Relaxed surfaces of In5Te (Cm)

Miller indices refer to the conventional cell with roughly a = 12.2 Å, b = 4.2 Å, c = 7.8 Å, beta = 119.3°. A slab's termination, or an adsorbate's site, needn't be the most stable one. Unless it was free, the lattice is the bulk crystal's, which may come from another functional.

A (40-3) slab (25 In and 5 Te atoms), relaxed in r2SCAN+rVV10 with the first 11 atoms held:
30
Lattice="4.0748 0 0 2.0374 16.8396 0 0 0 27.6158" pbc="T T F"
In 2.037 7.767 12.106
Te 4.075 15.841 12.281
In 4.075 5.543 12.961
In 2.037 13.75 13.042
In 2.037 3.348 13.588
In 4.075 11.477 13.808
In 4.075 1.22 14.574
Te 2.037 9.294 14.749
In 4.075 15.836 15.429
In 4.075 7.203 15.51
In 2.037 13.641 16.056
In 2.035 10.406 8.02
In 4.078 5.086 8.499
Te 4.072 8.317 8.486
In 2.039 2.179 9.042
In 2.037 16.581 9.484
In 4.071 14.212 9.697
In 2.037 12.035 10.562
In 2.04 4.829 10.8
In 4.074 9.759 11.027
In 4.077 2.309 11.518
In 2.033 4.653 16.411
In 4.077 11.559 17.327
Te 4.075 2.492 17.45
In 2.01 8.992 17.801
In 2.038 0.437 18.062
In 4.039 6.479 18.425
In 2.037 14.895 18.754
Te 4.075 13.057 20.041
In 2.04 10.798 20.327
